Relaxed point defects in Sn3P4O14 (P21/c)

Each is one defect in a periodic cell, named by the atoms that it adds and removes. Nearby atoms may have rearranged, and its site needn't be the most stable one. Unless it was free, the lattice is the bulk crystal's, which may come from another functional.

One Sn vacancy (O56P16Sn11, charge -2), loosely relaxed in r2SCAN:
83
Lattice="6.4463 0 7.8622 2.719 8.8671 -7.3189 -2.719 8.8671 7.3189" pbc="T T T"
P 2.609 7.285 -4.623
O 4.014 8.024 -4.388
O 1.499 7.889 -3.851
Sn 1.36 13.289 -3.652
O 2.785 12.398 -2.541
O 0.877 14.504 -2.085
O 0.818 5.549 -1.997
P 6.767 8.715 -1.689
O 3.147 5.632 -1.093
O 5.474 8.783 -1.024
P 1.748 14.93 -0.893
P 1.611 6.017 -0.76
O 1.54 7.527 -0.642
O 3.511 12.281 -0.154
O 3.33 3.358 0.049
Sn 0.111 8.875 -0.04
O 1.448 14.174 0.373
O 1.229 5.291 0.483
O 5.607 5.37 0.753
O 1.294 0.899 1.084
O 1.488 9.715 1.162
O 7.697 10.134 1.157
O -0.377 16.237 1.177
O -0.496 7.678 1.519
Sn 2.312 12.632 1.591
O 6.041 12.012 1.694
Sn 2.174 3.678 1.944
O 3.791 9.05 1.906
P 5.579 13.554 1.865
P 5.528 4.608 2.054
P 2.172 0.338 2.246
O -0.74 12.078 2.187
P 2.363 9.103 2.29
O 4.141 13.574 2.301
O 1.808 7.574 2.485
O 4.15 4.454 2.615
Sn 5.86 8.231 2.596
P 0.255 7.269 2.785
O 6.473 5.274 3.07
O 0.109 5.78 3.051
O 0.145 14.678 3.089
O 2.447 1.452 3.188
O 2.073 9.851 3.576
O 6.366 9.997 3.703
Sn -1.283 13.32 3.727
O -0.111 8.093 3.992
O 4.574 7.878 4.346
O 4.126 16.901 4.264
O 6.331 3.133 4.79
O 0.067 12.384 4.913
O 6.252 12.097 4.972
P 6.145 10.575 5.063
Sn 0.887 9.487 5.333
O 4.664 1.37 5.433
O 2.422 4.151 5.376
O 4.639 10.16 5.485
P 4.217 8.587 5.624
O 2.355 12.954 5.685
P 1.001 4.112 5.847
O 0.536 5.675 6.023
O 2.764 8.528 5.993
Sn 4.323 4.99 6.124
P 0.903 12.959 6.085
O 7.015 10.054 6.208
Sn 4.142 14.045 6.333
O 5.168 16.876 6.481
O -1.047 7.567 6.597
O 5.064 8.018 6.778
Sn -2.661 8.825 7.159
O 5.257 3.557 7.493
O 5.245 12.631 7.611
O 3.118 5.403 7.885
O 5.105 10.258 8.445
P 4.865 2.762 8.708
P 4.934 11.722 8.773
O 0.683 8.544 8.966
O 3.381 11.975 9.115
Sn 2.619 8.159 9.868
O 5.611 3.181 9.984
O 3.732 5.282 10.31
O 3.696 9.721 11.044
P 3.45 10.498 12.307
O 4.338 10.058 13.488

One Sn vacancy (O56P16Sn11, charge -4), loosely relaxed in r2SCAN:
83
Lattice="6.4463 0 7.8622 2.719 8.8671 -7.3189 -2.719 8.8671 7.3189" pbc="T T T"
P 2.855 7.279 -4.395
Sn 1.362 4.433 -3.658
O 2.918 7.824 -2.981
O 2.812 12.345 -2.578
O 0.842 5.742 -2.189
O 1.017 14.551 -2.076
Sn 3.715 9.482 -1.923
P 7.021 8.479 -1.608
O 0.583 10.161 -1.466
O 5.561 8.706 -1.257
O 3.113 5.687 -1.113
P 1.567 6.025 -0.862
P 1.923 15.004 -0.902
O 1.501 7.5 -0.532
O 3.285 12.199 -0.098
Sn 0.001 8.867 0
O 1.09 5.115 0.235
O 1.488 14.297 0.363
O 5.748 5.47 0.638
O 1.49 1.255 1.122
O 1.258 9.774 1.242
O 7.064 10.142 1.294
Sn 2.081 3.588 1.596
Sn 2.205 12.799 1.695
O 3.619 9.21 1.798
O 5.779 12.195 1.834
P 5.51 4.692 1.913
P 5.482 13.759 1.949
P 2.149 0.388 2.155
O 1.502 16.63 2.22
Sn 6.029 8.378 2.312
P 2.235 9.197 2.327
O 4.021 13.92 2.268
O 4.096 4.577 2.361
O 1.73 7.603 2.447
O 8.162 7.739 2.637
P 0.208 7.237 2.743
O 6.418 5.274 3.016
O 0.13 5.723 2.98
O 0.183 14.593 2.998
O 2.008 0.986 3.556
O 1.939 9.856 3.631
Sn -1.358 4.433 3.661
O -0.267 8.023 3.918
O 6.716 9.714 3.944
O 4.515 7.878 4.23
O 4.444 16.748 4.31
O 0.034 12.46 4.85
O 6.268 3.141 4.868
O 6.318 12.012 4.886
P 6.24 10.498 5.121
O -1.712 9.995 5.23
O 4.719 10.13 5.416
P 4.216 8.535 5.534
O 2.355 13.159 5.505
O 4.948 1.105 5.644
O 2.427 3.811 5.597
Sn 0.423 9.357 5.551
P 0.966 3.973 5.916
O 0.671 5.538 6.031
P 0.941 13.043 5.953
O 2.831 8.519 6.06
Sn 4.242 4.936 6.17
Sn 4.37 14.147 6.27
O -0.611 7.594 6.569
O 5.191 7.96 6.622
O 4.962 16.48 6.744
O 0.703 12.265 7.228
O 4.963 3.441 7.502
O 5.361 12.619 7.632
O 3.162 5.535 7.963
O 4.949 10.234 8.395
P 4.883 11.709 8.727
P 4.528 2.732 8.767
O 3.337 12.047 8.978
O 0.89 9.028 9.123
O 5.866 7.572 9.329
Sn 2.736 8.252 9.789
O 5.433 3.184 9.941
O 5.608 11.991 10.054
O 3.636 5.388 10.443
O 3.534 9.91 10.847
P 3.595 10.455 12.261

One Sn vacancy (O56P16Sn11, charge -3, atomic moments summing to 0.8 μB), loosely relaxed in r2SCAN:
83
Lattice="6.4463 0 7.8622 2.719 8.8671 -7.3189 -2.719 8.8671 7.3189" pbc="T T T"
P 2.761 7.311 -4.424
Sn 1.361 4.433 -3.657
O 2.85 7.859 -3.017
O 2.789 12.332 -2.566
O 0.831 5.742 -2.198
O 1.076 14.614 -2.107
Sn 3.72 9.495 -1.952
P 7.05 8.49 -1.568
O 0.547 10.172 -1.459
O 5.598 8.803 -1.257
O 3.103 5.696 -1.117
P 1.554 6.024 -0.872
O 1.478 7.506 -0.555
O 3.269 12.22 -0.084
Sn 0.003 8.867 0.002
O 1.074 5.123 0.227
O 1.537 14.388 0.336
O 5.752 5.484 0.668
O 1.53 1.276 1.065
O 1.354 9.739 1.195
O 6.916 10.099 1.346
O -0.542 7.562 1.462
P 7.167 11.559 1.49
Sn 2.079 3.571 1.571
Sn 2.201 12.889 1.694
P 5.499 4.678 1.923
O 5.725 12.202 1.867
P 5.482 13.781 1.95
O 3.687 9.248 1.956
O 1.368 16.668 2.14
O 4.079 4.548 2.348
P 2.246 9.185 2.341
O 4.028 13.991 2.272
O 1.779 7.593 2.449
Sn 5.963 8.441 2.429
O 8.022 7.76 2.645
P 0.25 7.204 2.721
O 0.114 14.631 2.942
O 0.162 5.699 2.96
O 6.376 5.253 3.053
O 1.972 0.978 3.513
O 1.873 9.863 3.63
Sn -1.357 4.434 3.661
O -0.217 7.996 3.902
O 6.67 9.742 3.963
O 4.587 7.87 4.229
O 4.477 16.754 4.353
O 0.075 12.482 4.812
O 6.332 3.104 4.921
O 6.289 12.037 4.905
P 6.201 10.533 5.145
O -1.577 9.974 5.219
Sn 0.489 9.301 5.441
O 4.673 10.139 5.413
P 4.21 8.546 5.52
O 2.372 13.188 5.517
O 2.421 3.74 5.595
O 5.077 1.067 5.724
P 0.967 3.952 5.916
O 2.769 8.478 5.901
P 0.951 13.058 5.942
O 0.725 5.531 5.998
Sn 4.247 4.845 6.171
Sn 4.372 14.164 6.294
P -0.717 6.176 6.376
O -0.467 7.635 6.519
O 5.102 7.994 6.667
O 4.919 16.459 6.802
O 0.699 12.252 7.198
O 4.912 3.346 7.529
O 5.377 12.612 7.638
O 3.178 5.512 7.949
O 4.972 10.228 8.418
P 4.896 11.709 8.736
O 3.347 12.039 8.981
O 0.85 8.93 9.122
P -0.602 9.244 9.433
Sn 2.728 8.238 9.817
O 5.374 3.119 9.972
O 5.618 11.991 10.063
O 3.661 5.401 10.43
O 3.595 9.876 10.881
P 3.685 10.423 12.288

One P vacancy (O56P15Sn12, charge -1), loosely relaxed in r2SCAN:
83
Lattice="6.4463 0 7.8622 2.719 8.8671 -7.3189 -2.719 8.8671 7.3189" pbc="T T T"
O 2.161 7.921 -5.499
P 2.98 7.67 -4.228
O 2.774 6.23 -3.817
Sn 1.437 4.597 -3.579
O 2.807 8.711 -3.13
O 2.636 12.092 -2.635
Sn 3.889 10.383 -2.227
O 0.77 5.671 -1.968
P 6.809 8.785 -1.772
O 5.357 9.049 -1.465
O 3.105 5.771 -1.036
P 1.611 14.72 -0.972
P 1.557 6.132 -0.736
O 1.471 7.628 -0.538
Sn 3.287 12.652 -0.521
O 3.116 10.662 -0.432
O 1.14 16.038 -0.355
O 3.297 3.479 0.017
O 1.433 13.496 -0.037
Sn 0.031 8.968 0.138
O 1.184 5.371 0.507
O 5.83 5.566 0.753
O 1.458 0.86 1.037
O 7.738 10.125 1.147
O 4.036 13.211 1.408
O 1.292 9.785 1.455
O 6.092 11.886 1.462
P 5.539 13.399 1.581
O -0.616 7.758 1.689
Sn 2.152 3.964 1.798
P 5.561 4.812 2.031
O 3.629 9.102 2.099
O -0.718 12.398 2.093
O 4.118 4.782 2.435
P 2.193 9.144 2.51
O 1.69 7.586 2.635
O 1.81 16.699 2.643
Sn 5.491 8.207 2.672
P 0.138 7.246 2.925
O 6.059 13.895 2.935
O -0.014 5.736 3.023
O 6.404 5.411 3.184
O 2.261 1.38 3.349
O 1.969 9.817 3.842
O 6.488 9.648 3.942
O -0.214 7.972 4.197
Sn 7.734 13.144 4.159
O 4.32 16.847 4.293
O 4.404 7.755 4.498
O 6.549 3.044 4.816
O 6.134 11.953 4.823
O 0.08 12.547 4.889
P 6.099 10.468 5.147
O 4.756 1.377 5.344
O 4.576 10.08 5.5
Sn 0.832 9.362 5.566
O 7.232 14.508 5.59
O 2.342 13.122 5.705
O 2.333 3.302 5.826
Sn 4.061 4.557 5.841
P 4.151 8.528 5.77
O 0.419 5.82 6.098
P 0.892 13.11 6.071
O 2.723 8.521 6.23
Sn 4.214 14.045 6.235
O 6.906 10.15 6.402
O 4.82 16.974 6.726
O 5.062 8.034 6.9
O 5.345 3.458 7.29
O 5.147 12.571 7.48
O 3.376 5.345 7.751
Sn 6.398 17.635 7.877
P 4.925 2.762 8.547
O 5.028 10.353 8.625
P 4.906 11.854 8.779
O 1.071 9.111 9.048
O 3.361 12.158 9.174
P -0.347 9.263 9.496
O 5.631 3.28 9.802
Sn 2.892 8.13 9.862
O 3.874 9.629 11.09
P 3.607 10.43 12.333
O 4.318 9.88 13.577

One P vacancy (O56P15Sn12, charge -3), loosely relaxed in r2SCAN:
83
Lattice="6.4463 0 7.8622 2.719 8.8671 -7.3189 -2.719 8.8671 7.3189" pbc="T T T"
O 2.036 7.925 -5.326
P 2.931 7.301 -4.265
O 4.618 9.936 -3.622
O 2.734 7.932 -2.915
O 2.954 12.287 -2.734
O 0.825 5.55 -2.031
Sn 3.493 9.641 -1.798
P 6.754 8.675 -1.666
O 3.16 5.713 -1.103
O 5.369 8.823 -1.124
P 1.617 5.952 -0.78
Sn 1.874 14.892 -0.789
O 1.424 7.428 -0.486
O 2.48 12.944 -0.353
O 0.048 15.245 -0.014
Sn 0.065 17.375 0.097
O 1.295 5.089 0.412
O 7.643 10.003 1.107
O 1.376 9.716 1.178
O 1.238 0.91 1.286
O 6.061 11.929 1.602
Sn 2.407 3.734 1.663
O -0.602 7.688 1.661
P 5.721 4.766 1.932
O 3.67 9.136 1.925
O 4.152 13.62 1.967
O -0.718 11.972 2.241
O 4.252 4.767 2.267
P 2.221 9.161 2.341
P 2.15 0.357 2.389
O 1.762 7.587 2.471
Sn 5.457 8.117 2.608
O 1.719 16.532 2.573
P 0.251 7.181 2.839
O 0.198 5.67 2.888
O 0.127 14.656 3.109
O 6.489 5.239 3.187
Sn -1.289 4.297 3.51
O 1.925 9.829 3.638
Sn -1.244 13.23 3.739
O 6.465 9.532 3.867
O -0.105 7.851 4.14
O 4.122 16.782 4.348
O 4.238 7.807 4.4
O 6.462 2.941 4.845
O 6.353 11.841 4.794
O 0.135 12.433 4.923
P 6.155 10.374 5.076
O 4.643 1.292 5.405
Sn 0.658 9.4 5.543
O 4.62 10.081 5.464
O 2.473 13.239 5.512
O 7.293 14.393 5.466
O 1.078 5.6 5.645
P 4.07 8.557 5.701
P 0.857 4.08 5.859
Sn 4.06 4.558 6.017
P 1.093 13.082 5.963
O 2.148 3.339 6.156
O 2.669 8.642 6.216
O 6.96 9.945 6.311
Sn 4.98 14.244 6.417
O 4.938 16.864 6.679
O 5.01 7.943 6.76
O -0.604 7.95 6.895
O 0.874 12.304 7.259
O 5.261 3.38 7.358
O 5.564 12.48 7.637
O 3.396 5.356 7.802
Sn 6.416 8.807 7.926
O 3.392 14.441 8.058
O 4.982 10.19 8.5
P 4.856 2.63 8.611
P 5.02 11.685 8.778
O 3.474 12.096 9.019
P 2.872 4.65 9.06
O 0.882 9.269 9.295
O 5.672 3.07 9.842
Sn 2.626 8.094 9.913
O 3.74 5.167 10.231
O 3.744 9.503 11.16
P 3.504 10.331 12.402
O 4.236 9.829 13.64

One P vacancy (O56P15Sn12, charge -2, atomic moments summing to 0.9 μB), loosely relaxed in r2SCAN:
83
Lattice="6.4463 0 7.8622 2.719 8.8671 -7.3189 -2.719 8.8671 7.3189" pbc="T T T"
O 2.139 7.761 -5.629
P 2.94 7.489 -4.336
Sn 1.437 4.546 -3.598
O 2.643 8.399 -3.194
O 2.566 12.268 -2.503
Sn 3.811 10.345 -2.108
O 0.822 5.7 -2.016
P 6.806 8.77 -1.731
O 5.385 8.986 -1.319
O 3.134 5.724 -1.057
P 1.651 14.876 -0.989
P 1.59 6.108 -0.754
O 1.515 7.601 -0.509
Sn 3.344 12.799 -0.533
O 3.151 10.854 -0.245
O 3.294 3.434 0.032
O 1.479 13.699 -0.004
Sn 0.045 8.946 0.102
O 1.2 5.319 0.466
Sn 9.112 8.825 0.57
O 5.771 5.521 0.742
O 1.429 0.878 1.087
O 7.7 10.144 1.21
O 1.269 9.779 1.446
O 4.07 13.388 1.44
O 6.071 11.954 1.516
O -0.603 7.739 1.637
Sn 2.122 3.885 1.812
P 5.531 4.763 2.025
O 3.625 9.114 2.078
O -0.754 12.27 2.112
O 4.095 4.719 2.448
P 2.191 9.155 2.494
O 1.699 7.594 2.618
Sn 5.515 8.244 2.623
O 1.768 16.604 2.567
P 0.143 7.262 2.889
O -0.008 5.76 3.014
O 6.062 13.951 3.02
O 6.402 5.364 3.149
O 2.414 1.251 3.342
O 0.117 14.861 3.274
O 1.971 9.819 3.831
O 6.463 9.717 3.895
O -0.233 8.026 4.131
Sn 7.706 13.222 4.218
O 4.293 16.852 4.311
O 4.428 7.775 4.437
O 6.482 3.082 4.819
O 6.105 11.984 4.868
O 0.048 12.481 4.912
P 6.094 10.49 5.135
O 4.734 1.375 5.381
O 4.581 10.076 5.503
Sn 0.833 9.317 5.567
O 7.212 14.638 5.615
P 4.178 8.512 5.73
O 2.336 13.032 5.703
O 2.38 3.476 5.897
Sn 4.084 4.643 5.899
O 0.452 5.951 6.055
P 0.885 13.046 6.074
O 2.754 8.479 6.196
Sn 4.187 14.019 6.248
O 6.931 10.129 6.364
O 4.9 16.953 6.713
O 5.109 8.002 6.835
O -1.454 7.37 6.895
O 5.344 3.457 7.343
O 5.153 12.57 7.507
O 3.494 5.436 7.856
P 4.901 2.789 8.606
O 4.993 10.304 8.553
P 4.879 11.799 8.769
O 1.034 8.907 8.922
P 2.852 4.621 8.954
O 3.332 12.107 9.146
P -0.341 9.175 9.485
O 5.6 3.301 9.868
Sn 2.855 8.127 9.888
O 3.843 9.669 11.103
P 3.569 10.462 12.351
O 4.314 9.954 13.591

One P vacancy (O56P15Sn12, charge -4, atomic moments summing to 0.8 μB), loosely relaxed in r2SCAN:
83
Lattice="6.4463 0 7.8622 2.719 8.8671 -7.3189 -2.719 8.8671 7.3189" pbc="T T T"
O 2.029 7.979 -5.312
P 2.917 7.322 -4.273
O 4.682 9.916 -3.649
O 2.757 7.94 -2.913
O 0.984 14.249 -2.125
O 0.797 5.598 -2.048
Sn 3.516 9.676 -1.823
P 6.749 8.699 -1.711
O 5.367 8.806 -1.152
O 3.132 5.694 -1.106
P 1.597 5.965 -0.791
O 1.432 7.442 -0.489
O 2.697 12.531 -0.39
Sn 1.947 14.716 -0.358
Sn 0.06 17.379 0.058
O 1.247 5.103 0.396
O 7.65 10.038 1.114
O 1.355 9.732 1.176
O 1.243 0.918 1.27
Sn 2.364 3.753 1.663
O 6.061 11.929 1.695
P 5.709 4.793 1.868
O 3.662 9.127 1.871
P 5.583 13.5 1.891
O 4.242 4.768 2.216
O -0.748 11.985 2.248
O 4.159 13.569 2.208
P 2.223 9.18 2.327
P 2.161 0.343 2.352
O 1.753 7.601 2.453
O 1.707 16.526 2.546
Sn 5.462 8.143 2.573
P 0.242 7.205 2.817
O 0.197 5.699 2.917
O 6.471 5.274 3.13
O 0.095 14.677 3.097
Sn -1.23 4.308 3.619
O 1.96 9.842 3.626
Sn -1.298 13.267 3.721
O 6.452 9.546 3.852
O -0.147 7.922 4.073
O 4.121 16.814 4.299
O 4.249 7.829 4.373
O 0.376 3.385 4.482
O 6.374 3.013 4.804
O 6.36 11.843 4.805
O 0.035 12.427 4.922
P 6.15 10.378 5.069
O 4.608 1.324 5.369
O 4.616 10.089 5.463
O 2.405 13.167 5.481
Sn 0.55 9.343 5.586
O 1.154 5.486 5.725
P 4.061 8.562 5.681
P 0.976 3.965 5.824
P 1.032 13.043 5.946
O 2.338 3.268 5.991
Sn 4.022 4.676 6.096
O 2.662 8.625 6.195
O 6.963 9.931 6.292
Sn 5.165 14.281 6.386
O 4.958 16.907 6.616
O 5.003 7.95 6.745
O -0.725 7.936 6.772
O 0.794 12.273 7.246
O 5.22 3.434 7.399
O 5.614 12.488 7.644
O 3.299 5.353 7.93
Sn 6.415 8.818 7.908
O 6.382 15.269 7.885
O 3.375 14.459 7.996
O 4.982 10.204 8.489
P 4.858 2.662 8.651
P 5.023 11.702 8.767
O 3.477 12.118 8.97
O 0.884 9.215 9.216
O 5.84 7.663 9.473
O 5.682 3.106 9.872
Sn 2.654 8.12 9.893
O 3.784 5.175 10.341
O 3.727 9.567 11.142
P 3.463 10.398 12.38
O 4.206 9.931 13.62

One O vacancy (O55P16Sn12, charge +2), loosely relaxed in r2SCAN:
83
Lattice="6.4463 0 7.8622 2.719 8.8671 -7.3189 -2.719 8.8671 7.3189" pbc="T T T"
O 2.436 7.86 -5.711
P 3.069 7.252 -4.442
O 4.716 9.777 -3.74
O 2.666 7.997 -3.212
O 2.748 12.47 -2.496
O 0.839 5.626 -2.112
O 0.806 14.549 -2.13
Sn 3.311 9.675 -1.966
P 6.6 8.838 -1.62
O 3.19 5.682 -1.259
O 5.276 9.045 -1.001
P 1.663 6.026 -0.879
P 1.59 14.938 -0.873
O 1.563 7.537 -0.652
O 3.436 12.354 -0.114
Sn 0.092 8.847 -0.022
O 1.325 5.256 0.366
O 1.235 14.167 0.361
O 1.431 9.755 1.167
O 7.715 10.154 1.155
Sn 2.258 3.711 1.578
O -0.547 7.698 1.569
O 6.057 12.027 1.707
Sn 2.243 12.677 1.665
P 5.498 4.671 1.894
O 3.731 9.124 1.877
P 5.554 13.571 1.889
O 4.056 4.665 2.308
P 2.295 9.14 2.301
O 1.786 7.602 2.443
O 4.13 13.546 2.354
Sn 5.551 8.206 2.599
O 1.952 16.27 2.687
P 0.266 7.245 2.816
O 0.082 14.635 2.949
O 6.362 5.263 3.03
O 0.155 5.744 2.994
O 2.034 9.857 3.6
O 6.538 9.699 3.852
O -0.102 8.016 4.049
O 3.746 16.965 4.3
O 4.337 7.887 4.357
O 6.341 3.033 4.751
O 6.292 12.008 4.822
O 0.041 12.413 4.766
P 6.177 10.514 5.062
Sn 0.844 9.503 5.35
O 4.59 1.36 5.4
O 2.349 4.273 5.43
O 4.655 10.166 5.442
O 2.379 13.023 5.38
P 4.149 8.638 5.648
P 0.934 4.234 5.913
P 0.957 13.01 5.858
Sn 4.261 5.063 6.143
O 0.411 5.769 6.104
Sn 4.247 13.837 6.128
O 2.741 8.694 6.168
O 6.989 10.116 6.316
O 4.856 16.845 6.513
O -1.276 7.594 6.678
O 5.057 8.02 6.748
O 0.75 12.263 7.151
O 5.171 12.346 7.445
O 5.252 3.574 7.464
Sn 6.281 17.614 7.71
O 3.07 5.445 7.912
O 3.074 14.245 7.915
O 4.881 10.108 8.547
P 4.874 2.81 8.699
P 4.799 11.645 8.715
O 3.267 11.983 9.056
Sn 3.352 8.386 9.349
O 1.081 8.952 9.272
O 5.612 12.065 9.938
O 5.645 3.186 9.969
O 3.733 5.333 10.301
P 0.133 8.667 10.375
O 3.714 9.516 11.186
Sn 5.088 4.451 11.495
Sn 5.08 13.296 11.489
P 3.445 10.432 12.339
O 4.212 10.029 13.623

One O vacancy (O55P16Sn12, charge -2), loosely relaxed in r2SCAN:
83
Lattice="6.4463 0 7.8622 2.719 8.8671 -7.3189 -2.719 8.8671 7.3189" pbc="T T T"
P 2.853 7.273 -4.345
O 4.589 9.929 -3.559
O 2.684 7.867 -2.973
O 2.776 12.258 -2.565
O 0.803 5.642 -2.101
O 1.203 14.538 -2.058
Sn 3.427 9.498 -1.793
P 6.725 8.643 -1.69
P 3.569 12.918 -1.389
O 5.321 8.765 -1.166
O 3.12 5.675 -1.14
P 1.579 6.022 -0.831
O 1.483 7.514 -0.569
O 3.411 12.126 -0.095
Sn 0.195 17.438 -0.099
O 1.19 5.193 0.361
O 1.773 14.388 0.392
O 5.757 5.48 0.63
O 1.275 9.753 1.213
O 7.571 10.157 1.155
O 1.271 1.17 1.335
Sn 2.174 3.752 1.712
O 3.64 9.137 1.735
Sn 2.228 12.728 1.659
O 5.985 12.031 1.79
P 5.533 4.731 1.926
P 5.521 13.564 1.974
P 2.246 9.138 2.265
P 2.087 0.456 2.396
O 4.114 4.693 2.386
O 1.734 7.583 2.401
Sn 5.806 8.387 2.357
O 4.091 13.544 2.436
O 8.3 7.749 2.496
O 1.596 16.627 2.46
P 0.191 7.25 2.7
O 6.454 5.323 3.01
O 0.162 5.76 3.029
O 0.163 14.6 3.057
O 2.035 9.794 3.598
Sn -1.313 4.416 3.651
O -0.264 8.148 3.807
O 6.662 9.776 3.851
Sn 7.797 4.415 4.219
O 4.543 7.909 4.154
O 4.114 16.789 4.295
O 6.191 3.152 4.749
O 6.295 12.043 4.863
O 0.018 12.42 4.864
P 6.215 10.534 5.064
O 4.68 10.152 5.342
O 4.567 1.291 5.421
Sn 0.772 9.249 5.434
O 2.292 4.214 5.499
P 4.235 8.576 5.461
O 2.343 13.074 5.541
O 2.816 8.513 5.918
P 0.909 13.008 5.976
Sn 4.172 5.071 6.197
Sn 4.257 14 6.213
P -0.383 5.841 6.325
O 0.392 7.118 6.26
O 6.967 10.143 6.342
O 5.14 7.992 6.573
O 4.847 16.789 6.661
O 0.676 12.272 7.271
O 5.102 3.58 7.456
O 5.267 12.554 7.569
Sn 6.416 8.866 7.841
O 3.004 5.419 7.985
O 4.908 10.206 8.42
P 4.795 2.77 8.694
P 4.839 11.691 8.728
O 3.302 12.061 9.019
O 5.864 7.519 9.262
O 0.825 9.298 9.299
O 5.616 3.241 9.914
Sn 2.578 8.234 9.853
O 5.598 12.016 10.02
O 3.699 5.307 10.393
O 3.548 9.772 10.962
P 3.365 10.499 12.278
O 4.262 10.053 13.396

One O vacancy (O55P16Sn12, charge +1, atomic moments summing to 0.8 μB), loosely relaxed in r2SCAN:
83
Lattice="6.4463 0 7.8622 2.719 8.8671 -7.3189 -2.719 8.8671 7.3189" pbc="T T T"
O 2.388 7.707 -5.656
P 3.061 7.207 -4.386
O 4.746 9.74 -3.615
O 2.684 7.96 -3.144
O 2.758 12.415 -2.536
O 0.824 5.591 -2.093
O 0.831 14.504 -2.11
Sn 3.383 9.585 -1.855
P 6.712 8.828 -1.529
O 3.175 5.651 -1.235
P 1.647 5.992 -0.861
O 5.376 9.007 -0.907
P 1.642 14.923 -0.874
O 1.548 7.5 -0.628
O 3.403 12.287 -0.121
Sn 0.067 0.086 0
Sn 0.083 8.847 -0.046
O 1.315 5.211 0.381
O 1.286 14.152 0.369
O 5.762 5.408 0.584
O 7.479 10.192 1.138
O 1.398 9.753 1.167
O -0.55 7.668 1.518
Sn 2.266 3.682 1.599
O 5.944 12.13 1.721
Sn 2.247 12.704 1.673
P 5.512 4.688 1.886
O 3.704 9.157 1.873
P 5.516 13.685 1.893
O 4.074 4.653 2.321
P 2.269 9.148 2.301
O 4.076 13.729 2.312
O 1.774 7.6 2.435
Sn 5.578 8.25 2.536
P 0.246 7.238 2.778
O 1.961 16.25 2.762
O 6.404 5.286 2.994
O 0.149 5.738 2.979
O 0.151 14.571 3.072
O 1.988 9.848 3.604
O 6.552 9.699 3.848
O -0.152 8.02 3.994
O 4.335 7.912 4.31
O 3.784 16.915 4.391
O 6.278 3.079 4.659
O 6.281 12.011 4.809
O 0.022 12.374 4.799
P 6.184 10.516 5.052
O 4.61 1.363 5.363
Sn 0.774 9.455 5.351
O 4.661 10.173 5.426
O 2.372 13.016 5.398
O 2.365 4.142 5.458
P 4.154 8.639 5.612
P 0.932 4.15 5.9
P 0.951 12.982 5.874
Sn 4.235 5.055 6.129
O 0.454 5.688 6.077
Sn 4.239 13.902 6.138
O 2.753 8.691 6.152
O 7 10.126 6.305
O 5.033 16.938 6.595
O -1.151 7.557 6.652
O 5.083 8.015 6.691
O 0.757 12.236 7.174
O 5.193 12.416 7.435
O 5.148 3.592 7.454
O 3.083 5.54 7.914
O 4.902 10.144 8.477
P 4.739 2.829 8.688
P 4.823 11.673 8.682
O 3.288 12.007 9.018
Sn 3.276 8.416 9.259
O 1.074 8.936 9.369
O 5.561 3.208 9.934
O 5.627 12.067 9.92
O 3.695 5.391 10.334
P 0.149 8.62 10.49
O 3.63 9.612 10.996
Sn 5.077 4.449 11.488
Sn 5.081 13.278 11.492
P 3.439 10.454 12.227
O 4.302 10.017 13.396

One O vacancy (O55P16Sn12, charge -1, atomic moments summing to 0.8 μB), loosely relaxed in r2SCAN:
83
Lattice="6.4463 0 7.8622 2.719 8.8671 -7.3189 -2.719 8.8671 7.3189" pbc="T T T"
P 2.912 7.255 -4.447
O 4.643 9.905 -3.65
O 2.615 7.941 -3.143
O 2.762 12.275 -2.537
O 0.823 5.645 -2.103
O 1.143 14.536 -2.049
Sn 3.454 9.5 -1.881
P 6.768 8.634 -1.713
P 3.54 12.963 -1.367
O 3.157 5.7 -1.194
O 5.35 8.696 -1.231
P 1.622 6.043 -0.853
O 1.518 7.539 -0.611
O 3.408 12.154 -0.082
O 1.266 5.232 0.363
O 1.666 14.358 0.411
O 5.789 5.451 0.61
O 7.622 10.197 1.139
O 1.317 1.012 1.245
O 1.297 9.742 1.211
Sn 2.239 3.784 1.681
Sn 2.204 12.7 1.68
O 3.638 9.132 1.795
O 6.002 12.028 1.777
P 5.553 4.723 1.912
P 5.507 13.558 1.985
P 2.178 0.368 2.344
O 8.462 7.713 2.271
P 2.221 9.131 2.3
O 4.125 4.72 2.366
O 1.735 7.576 2.421
Sn 5.554 8.283 2.46
O 4.083 13.507 2.452
O 1.697 16.55 2.458
P 0.189 7.228 2.708
O 6.459 5.319 3.008
O 0.161 5.739 3.035
O 0.163 14.599 3.022
O 2.005 9.789 3.625
Sn -1.326 4.417 3.672
Sn -1.359 13.284 3.672
O -0.278 8.122 3.812
O 6.537 9.729 3.813
O 4.373 7.907 4.232
O 4.239 16.774 4.293
O 6.222 3.155 4.793
O 6.288 12.009 4.845
O 0.04 12.429 4.845
P 6.176 10.504 5.049
O 4.579 1.297 5.419
O 4.64 10.157 5.388
O 2.253 4.308 5.508
P 4.15 8.607 5.549
Sn 0.701 9.264 5.458
O 2.378 13.085 5.482
P 0.949 13.029 5.935
O 2.747 8.583 6.053
Sn 4.146 5.121 6.212
Sn 4.291 13.952 6.192
O 0.217 7.182 6.346
O 6.968 10.09 6.298
P -0.472 5.852 6.363
O 5.098 7.995 6.606
O 4.906 16.841 6.691
O 0.731 12.306 7.241
O 5.129 3.633 7.477
O 5.263 12.503 7.55
Sn 6.429 8.855 7.841
Sn 6.415 17.686 7.866
O 2.98 5.434 8.005
O 4.918 10.178 8.456
P 4.814 2.821 8.704
P 4.847 11.67 8.734
O 3.308 12.046 9.036
O 0.904 9.241 9.241
O 5.886 7.499 9.255
Sn 2.72 8.245 9.847
O 5.626 3.231 9.94
O 5.609 12.024 10.016
O 3.692 5.296 10.402
O 3.654 9.758 11.051
P 3.386 10.514 12.328
O 4.226 10.087 13.522
